Relaxed structures from a DFT study of CH3NCHC(CH2)OH adsorbed on Ni-terminated δ-Ni2Si(100) (axes b < a < c)

They can include metastable forms and reference structures, such as a clean host or a free molecule. Learned potentials proposed many of the starting structures, and made any amorphous part.

A slab (C4H7NNi48OSi24), relaxed in rev-vdW-DF2 with the first 32 atoms held:
85
Lattice="10.2355 0 0 -0.551 10.2207 0 0 0 25" pbc="T T F"
Ni 0.311 1.679 6
Ni 7.85 4.234 6
Ni 5.154 6.789 6
Ni 2.457 9.344 6
Ni 4.737 0.949 6.646
Ni 2.041 3.504 6.646
Ni 9.58 6.059 6.646
Ni 6.883 8.614 6.646
Si 9.008 0.055 6.872
Si 6.311 2.61 6.872
Si 3.615 5.165 6.872
Si 0.918 7.72 6.872
Si 2.542 1.332 7.232
Si -0.155 3.887 7.232
Si 7.384 6.443 7.232
Si 4.687 8.998 7.232
Ni 8.507 2.226 7.459
Ni 5.81 4.782 7.459
Ni 3.114 7.337 7.459
Ni 0.417 9.892 7.459
Ni 6.777 0.401 8.104
Ni 4.081 2.956 8.104
Ni 1.384 5.511 8.104
Ni 8.923 8.067 8.104
Ni 0.762 2.154 8.508
Ni 8.3 4.709 8.508
Ni 5.604 7.264 8.508
Ni 2.907 9.819 8.508
Ni 9.268 0.329 9.154
Ni 6.571 2.884 9.154
Ni 3.874 5.439 9.154
Ni 1.178 7.994 9.154
Si 5.008 1.214 9.336
Si 2.293 3.779 9.281
Si 9.831 6.339 9.341
Si 7.142 8.887 9.345
Si 8.729 2.466 9.794
Si 6.037 5.013 9.785
Si 3.335 7.576 9.778
Si 0.643 10.13 9.789
Ni 2.783 1.584 9.875
Ni 0.072 4.137 9.907
Ni 7.613 6.689 9.933
Ni 4.923 9.241 9.929
Ni 7.2 0.841 10.538
Ni 9.336 8.516 10.534
Ni 4.513 3.353 10.589
Ni 1.765 5.959 10.59
Ni 7.89 4.282 11.046
Ni 5.2 6.833 11.037
Ni 2.505 9.4 11.037
Ni 0.341 1.71 11.064
Ni 2.01 3.488 11.491
Ni 4.723 0.944 11.573
Ni 9.563 6.027 11.577
Ni 6.871 8.602 11.577
Si 3.572 5.111 11.988
Si 2.524 1.326 12.152
Ni 8.465 2.21 12.231
Si -0.161 3.868 12.23
Ni 5.795 4.761 12.226
Ni 3.1 7.334 12.194
Si 0.848 7.628 12.235
Ni 0.405 9.852 12.232
Si 6.222 2.542 12.33
Si 7.369 6.433 12.268
Si 4.686 8.997 12.259
Si 8.402 10.217 12.284
Ni 6.75 0.369 12.905
Ni 8.89 8.034 12.892
Ni 4.009 2.976 12.997
Ni 1.39 5.437 13.026
H 4.274 5.225 14.575
H 3.354 0.729 14.766
N 3.26 2.847 14.788
C 2.362 5.12 14.905
O 3.574 5.772 15.003
C 1.197 5.894 15.009
C 2.356 3.682 15.203
H 1.3 6.963 15.2
H 0.276 5.423 15.355
C 3.348 1.56 15.485
H 1.571 3.33 15.891
H 4.302 1.529 16.034
H 2.519 1.432 16.2

A slab (C4H7NNi48OSi24), relaxed in rev-vdW-DF2 with the first 32 atoms held:
85
Lattice="10.2355 0 0 -0.551 10.2207 0 0 0 25" pbc="T T F"
Ni 0.311 1.679 6
Ni 7.85 4.234 6
Ni 5.154 6.789 6
Ni 2.457 9.344 6
Ni 4.737 0.949 6.646
Ni 2.041 3.504 6.646
Ni 9.58 6.059 6.646
Ni 6.883 8.614 6.646
Si 9.008 0.055 6.872
Si 6.311 2.61 6.872
Si 3.615 5.165 6.872
Si 0.918 7.72 6.872
Si 2.542 1.332 7.232
Si -0.155 3.887 7.232
Si 7.384 6.443 7.232
Si 4.687 8.998 7.232
Ni 8.507 2.226 7.459
Ni 5.81 4.782 7.459
Ni 3.114 7.337 7.459
Ni 0.417 9.892 7.459
Ni 6.777 0.401 8.104
Ni 4.081 2.956 8.104
Ni 1.384 5.511 8.104
Ni 8.923 8.067 8.104
Ni 0.762 2.154 8.508
Ni 8.3 4.709 8.508
Ni 5.604 7.264 8.508
Ni 2.907 9.819 8.508
Ni 9.268 0.329 9.154
Ni 6.571 2.884 9.154
Ni 3.874 5.439 9.154
Ni 1.178 7.994 9.154
Si 4.988 1.226 9.334
Si 2.3 3.776 9.349
Si 9.849 6.327 9.335
Si 7.138 8.888 9.294
Si 8.731 2.466 9.777
Si 6.035 5.024 9.788
Si 3.338 7.576 9.792
Si 0.641 10.123 9.786
Ni 2.773 1.577 9.932
Ni 0.081 4.134 9.931
Ni 7.627 6.691 9.884
Ni 4.915 9.247 9.91
Ni 4.495 3.405 10.534
Ni 1.813 5.948 10.536
Ni 7.159 0.844 10.577
Ni 9.348 8.475 10.6
Ni 0.362 1.724 11.033
Ni 7.895 4.29 11.041
Ni 2.491 9.388 11.046
Ni 5.194 6.834 11.054
Ni 6.858 8.599 11.507
Ni 4.728 0.92 11.568
Ni 2.028 3.484 11.583
Ni 9.565 6.055 11.568
Si 8.4 10.213 12.05
Ni 8.494 2.217 12.181
Si 6.243 2.535 12.209
Ni 5.788 4.752 12.225
Si 7.362 6.433 12.177
Ni 3.091 7.314 12.226
Si 4.678 9.004 12.238
Ni 0.397 9.879 12.231
Si 2.541 1.315 12.266
Si -0.161 3.886 12.258
Si 3.553 5.097 12.296
Si 0.853 7.661 12.265
Ni 4.058 2.914 12.895
Ni 1.356 5.483 12.896
Ni 6.781 0.375 13.018
Ni 8.842 8.028 13.02
H 5.907 8.401 14.501
N 7.57 0.413 14.807
H 8.265 2.413 14.768
O 6.546 7.756 14.884
C 7.795 8.321 14.89
C 8.904 7.468 14.985
H 8.733 6.399 15.116
C 7.899 9.746 15.181
C 7.685 1.74 15.425
H -0.399 7.867 15.391
H 6.683 2.174 15.538
H 8.749 10.052 15.81
H 8.172 1.68 16.411

A slab (C4H7NNi48OSi24), relaxed in rev-vdW-DF2 with the first 32 atoms held:
85
Lattice="10.2355 0 0 -0.551 10.2207 0 0 0 25" pbc="T T F"
Ni 0.311 1.679 6
Ni 7.85 4.234 6
Ni 5.154 6.789 6
Ni 2.457 9.344 6
Ni 4.737 0.949 6.646
Ni 2.041 3.504 6.646
Ni 9.58 6.059 6.646
Ni 6.883 8.614 6.646
Si 9.008 0.055 6.872
Si 6.311 2.61 6.872
Si 3.615 5.165 6.872
Si 0.918 7.72 6.872
Si 2.542 1.332 7.232
Si -0.155 3.887 7.232
Si 7.384 6.443 7.232
Si 4.687 8.998 7.232
Ni 8.507 2.226 7.459
Ni 5.81 4.782 7.459
Ni 3.114 7.337 7.459
Ni 0.417 9.892 7.459
Ni 6.777 0.401 8.104
Ni 4.081 2.956 8.104
Ni 1.384 5.511 8.104
Ni 8.923 8.067 8.104
Ni 0.762 2.154 8.508
Ni 8.3 4.709 8.508
Ni 5.604 7.264 8.508
Ni 2.907 9.819 8.508
Ni 9.268 0.329 9.154
Ni 6.571 2.884 9.154
Ni 3.874 5.439 9.154
Ni 1.178 7.994 9.154
Si 4.987 1.207 9.257
Si 2.288 3.777 9.335
Si 9.83 6.339 9.363
Si 7.152 8.874 9.364
Si 6.064 5.046 9.706
Si 8.745 2.47 9.787
Si 3.355 7.58 9.792
Si 0.644 10.135 9.791
Ni 2.783 1.589 9.907
Ni 0.078 4.143 9.938
Ni 4.925 9.237 9.926
Ni 7.621 6.694 9.968
Ni 1.779 5.984 10.521
Ni 9.345 8.511 10.541
Ni 7.238 0.772 10.569
Ni 4.521 3.479 10.576
Ni 0.39 1.745 11.028
Ni 7.809 4.304 11.058
Ni 5.221 6.685 11.102
Ni 2.481 9.395 11.057
Ni 4.716 0.953 11.467
Ni 2.08 3.464 11.582
Ni 9.559 6.029 11.6
Ni 6.816 8.583 11.61
Si 6.309 2.598 11.811
Si 3.592 5.125 12.031
Ni 8.531 2.218 12.184
Ni 3.102 7.33 12.204
Si 4.655 9.025 12.248
Ni 0.361 9.886 12.223
Si 2.557 1.304 12.259
Si -0.119 3.88 12.272
Si 7.35 6.397 12.315
Si 0.856 7.667 12.285
Si 8.338 10.191 12.289
Ni 5.819 4.711 12.697
Ni 1.404 5.48 12.864
Ni 8.88 8.024 12.888
Ni 6.68 0.494 12.973
Ni 4.166 2.842 12.991
N 5.079 3.946 14.408
H 7.297 3.601 14.547
C 6.435 1.908 14.775
C 5.131 2.609 14.751
H 3.965 5.71 14.774
O 7.543 2.698 14.861
C 6.579 0.536 15.013
C 4.266 4.793 15.296
H 5.137 10.194 15.294
H 7.529 0.19 15.424
H 4.412 2.254 15.503
H 3.363 4.263 15.645
H 4.877 5.07 16.172

A slab (C4H7NNi48OSi24), relaxed in rev-vdW-DF2 with the first 32 atoms held:
85
Lattice="10.2355 0 0 -0.551 10.2207 0 0 0 25" pbc="T T F"
Ni 0.311 1.679 6
Ni 7.85 4.234 6
Ni 5.154 6.789 6
Ni 2.457 9.344 6
Ni 4.737 0.949 6.646
Ni 2.041 3.504 6.646
Ni 9.58 6.059 6.646
Ni 6.883 8.614 6.646
Si 9.008 0.055 6.872
Si 6.311 2.61 6.872
Si 3.615 5.165 6.872
Si 0.918 7.72 6.872
Si 2.542 1.332 7.232
Si -0.155 3.887 7.232
Si 7.384 6.443 7.232
Si 4.687 8.998 7.232
Ni 8.507 2.226 7.459
Ni 5.81 4.782 7.459
Ni 3.114 7.337 7.459
Ni 0.417 9.892 7.459
Ni 6.777 0.401 8.104
Ni 4.081 2.956 8.104
Ni 1.384 5.511 8.104
Ni 8.923 8.067 8.104
Ni 0.762 2.154 8.508
Ni 8.3 4.709 8.508
Ni 5.604 7.264 8.508
Ni 2.907 9.819 8.508
Ni 9.268 0.329 9.154
Ni 6.571 2.884 9.154
Ni 3.874 5.439 9.154
Ni 1.178 7.994 9.154
Si 5.008 1.214 9.336
Si 2.291 3.776 9.26
Si 9.83 6.339 9.345
Si 7.143 8.886 9.353
Si 8.733 2.461 9.794
Si 6.037 5.015 9.787
Si 3.338 7.578 9.78
Si 0.64 10.131 9.788
Ni 2.784 1.582 9.876
Ni 0.068 4.136 9.903
Ni 7.616 6.688 9.94
Ni 4.924 9.242 9.936
Ni 7.201 0.839 10.539
Ni 9.341 8.513 10.537
Ni 4.504 3.365 10.582
Ni 1.764 5.958 10.571
Ni 7.881 4.27 11.044
Ni 5.196 6.824 11.046
Ni 2.503 9.401 11.035
Ni 0.347 1.709 11.074
Ni 2.014 3.49 11.454
Ni 4.71 0.955 11.573
Ni 9.573 6.009 11.583
Ni 6.866 8.593 11.585
Si 3.574 5.124 12.042
Si 2.517 1.321 12.167
Ni 8.475 2.2 12.233
Si -0.154 3.863 12.231
Ni 5.786 4.744 12.239
Ni 3.091 7.337 12.195
Si 0.844 7.622 12.221
Ni 0.403 9.848 12.236
Si 6.229 2.539 12.264
Si 7.373 6.414 12.273
Si 4.677 9 12.265
Si 8.399 10.202 12.298
Ni 6.745 0.371 12.899
Ni 8.893 8.015 12.89
Ni 3.941 2.988 13
Ni 1.444 5.417 12.979
H 1.926 2.324 14.671
C 3.018 2.308 14.665
N 1.968 5.343 14.829
H 3.49 1.388 15.021
C 3.7 3.529 14.953
H 1.384 7.338 15.196
H 5.533 4.068 15.292
C 2.942 4.708 15.401
O 4.922 3.387 15.63
H 0.203 6.104 15.678
C 1.276 6.345 15.654
H 3.25 5.034 16.408
H 1.668 6.363 16.683

A slab (C4H7NNi48OSi24), relaxed in rev-vdW-DF2 with the first 32 atoms held:
85
Lattice="10.2355 0 0 -0.551 10.2207 0 0 0 25" pbc="T T F"
Ni 0.311 1.679 6
Ni 7.85 4.234 6
Ni 5.154 6.789 6
Ni 2.457 9.344 6
Ni 4.737 0.949 6.646
Ni 2.041 3.504 6.646
Ni 9.58 6.059 6.646
Ni 6.883 8.614 6.646
Si 9.008 0.055 6.872
Si 6.311 2.61 6.872
Si 3.615 5.165 6.872
Si 0.918 7.72 6.872
Si 2.542 1.332 7.232
Si -0.155 3.887 7.232
Si 7.384 6.443 7.232
Si 4.687 8.998 7.232
Ni 8.507 2.226 7.459
Ni 5.81 4.782 7.459
Ni 3.114 7.337 7.459
Ni 0.417 9.892 7.459
Ni 6.777 0.401 8.104
Ni 4.081 2.956 8.104
Ni 1.384 5.511 8.104
Ni 8.923 8.067 8.104
Ni 0.762 2.154 8.508
Ni 8.3 4.709 8.508
Ni 5.604 7.264 8.508
Ni 2.907 9.819 8.508
Ni 9.268 0.329 9.154
Ni 6.571 2.884 9.154
Ni 3.874 5.439 9.154
Ni 1.178 7.994 9.154
Si 5.005 1.215 9.344
Si 2.293 3.774 9.253
Si 7.145 8.886 9.345
Si 9.831 6.34 9.352
Si 8.732 2.465 9.792
Si 6.039 5.015 9.78
Si 3.334 7.58 9.781
Si 0.643 10.125 9.794
Ni 2.78 1.579 9.883
Ni 0.076 4.136 9.901
Ni 7.615 6.69 9.933
Ni 4.927 9.244 9.928
Ni 7.202 0.842 10.539
Ni 9.34 8.509 10.541
Ni 4.516 3.354 10.595
Ni 1.754 5.971 10.577
Ni 7.899 4.284 11.042
Ni 5.201 6.844 11.039
Ni 2.516 9.41 11.028
Ni 0.336 1.694 11.074
Ni 2.029 3.485 11.451
Ni 4.706 0.947 11.586
Ni 9.575 6.021 11.594
Ni 6.88 8.606 11.575
Si 3.585 5.151 11.95
Si 2.507 1.325 12.183
Ni 8.465 2.215 12.237
Si -0.143 3.854 12.21
Ni 5.806 4.761 12.205
Ni 3.089 7.351 12.199
Ni 0.418 9.824 12.239
Si 8.969 0.001 12.285
Si 6.217 2.539 12.265
Si 7.377 6.439 12.264
Si 0.847 7.592 12.342
Si 4.692 8.999 12.262
Ni 6.759 0.371 12.897
Ni 8.887 8.036 12.905
Ni 3.927 3.005 13.015
Ni 1.444 5.402 12.993
C 2.924 3.335 14.828
H 2.075 2.646 14.966
N 4.205 2.943 14.964
C 2.652 4.773 14.977
C 1.37 5.339 15.03
H 3.684 0.869 15.167
H 5.434 1.248 15.163
H 0.534 4.668 15.238
H 4.505 4.906 15.172
O 3.733 5.532 15.217
H 1.295 6.345 15.446
C 4.445 1.604 15.491
H 4.445 1.655 16.593
